Relaxed crystal structures

MnRhBe2 (Fm-3m), relaxed in r2SCAN:
{"group": "Fm-3m", "cell": {"a": 5.527}, "sites": [["Mn", "4a", 0, 0, 0], ["Rh", "4b", 0.5, 0.5, 0.5], ["Be", "8c", 0.25, 0.25, 0.25]]}

Fe2CoRh (Fm-3m), relaxed in r2SCAN:
{"group": "Fm-3m", "cell": {"a": 5.853}, "sites": [["Rh", "4a", 0, 0, 0], ["Co", "4b", 0.5, 0.5, 0.5], ["Fe", "8c", 0.25, 0.25, 0.25]]}

Fe2CoRh (Fm-3m), relaxed in PBE:
{"group": "Fm-3m", "cell": {"a": 5.869}, "sites": [["Rh", "4a", 0, 0, 0], ["Co", "4b", 0.5, 0.5, 0.5], ["Fe", "8c", 0.25, 0.25, 0.25]]}

Fe2RhPd (I4/mmm), relaxed in r2SCAN:
{"group": "I4/mmm", "cell": {"a": 4.355, "c": 5.729}, "sites": [["Fe", "4d", 0, 0.5, 0.25], ["Rh", "2a", 0, 0, 0], ["Pd", "2b", 0, 0, 0.5]]}

Fe2NiRh (I4/mmm), relaxed in r2SCAN:
{"group": "I4/mmm", "cell": {"a": 3.844, "c": 6.749}, "sites": [["Fe", "4d", 0, 0.5, 0.25], ["Ni", "2a", 0, 0, 0], ["Rh", "2b", 0, 0, 0.5]]}

FeRhBe2 (Fm-3m), relaxed in r2SCAN:
{"group": "Fm-3m", "cell": {"a": 5.461}, "sites": [["Fe", "4a", 0, 0, 0], ["Rh", "4b", 0.5, 0.5, 0.5], ["Be", "8c", 0.25, 0.25, 0.25]]}

MnRhZn2 (Fm-3m), relaxed in r2SCAN:
{"group": "Fm-3m", "cell": {"a": 6.016}, "sites": [["Mn", "4a", 0, 0, 0], ["Rh", "4b", 0.5, 0.5, 0.5], ["Zn", "8c", 0.25, 0.25, 0.25]]}

FeRh2Zn (Fm-3m), relaxed in r2SCAN:
{"group": "Fm-3m", "cell": {"a": 5.963}, "sites": [["Fe", "4a", 0, 0, 0], ["Zn", "4b", 0.5, 0.5, 0.5], ["Rh", "8c", 0.25, 0.25, 0.25]]}

MgCoRh2 (Fm-3m), relaxed in r2SCAN:
{"group": "Fm-3m", "cell": {"a": 6.04}, "sites": [["Co", "4a", 0, 0, 0], ["Mg", "4b", 0.5, 0.5, 0.5], ["Rh", "8c", 0.25, 0.25, 0.25]]}

Rh2FeAl (Fm-3m), relaxed in r2SCAN:
{"group": "Fm-3m", "cell": {"a": 5.974}, "sites": [["Fe", "4a", 0, 0, 0], ["Al", "4b", 0.5, 0.5, 0.5], ["Rh", "8c", 0.25, 0.25, 0.25]]}

Rh2FeIn (Fm-3m), relaxed in r2SCAN:
{"group": "Fm-3m", "cell": {"a": 6.207}, "sites": [["Fe", "4a", 0, 0, 0], ["In", "4b", 0.5, 0.5, 0.5], ["Rh", "8c", 0.25, 0.25, 0.25]]}

CoRh2Zn (Pmc21), relaxed in r2SCAN:
{"group": "Pmc2_1", "cell": {"a": 2.929, "b": 16.853, "c": 4.232}, "sites": [["Co", "2a", 0, 0.0704, 0], ["Co", "2a", 0, 0.1795, 0.3776], ["Rh", "2b", 0.5, 0.0549, 0.4924], ["Rh", "2b", 0.5, 0.1884, 0.8842], ["Rh", "2b", 0.5, 0.3042, 0.3913], ["Rh", "2b", 0.5, 0.4392, 0.8894], ["Zn", "2a", 0, 0.3153, 0.8913], ["Zn", "2a", 0, 0.434, 0.3895]]}

CoRh2Zn (I-4m2), relaxed in r2SCAN:
{"group": "I-4m2", "cell": {"a": 3.677, "c": 7.805}, "sites": [["Zn", "2a", 0, 0, 0], ["Rh", "2b", 0, 0, 0.5], ["Co", "2c", 0, 0.5, 0.25], ["Rh", "2d", 0, 0.5, 0.75]]}
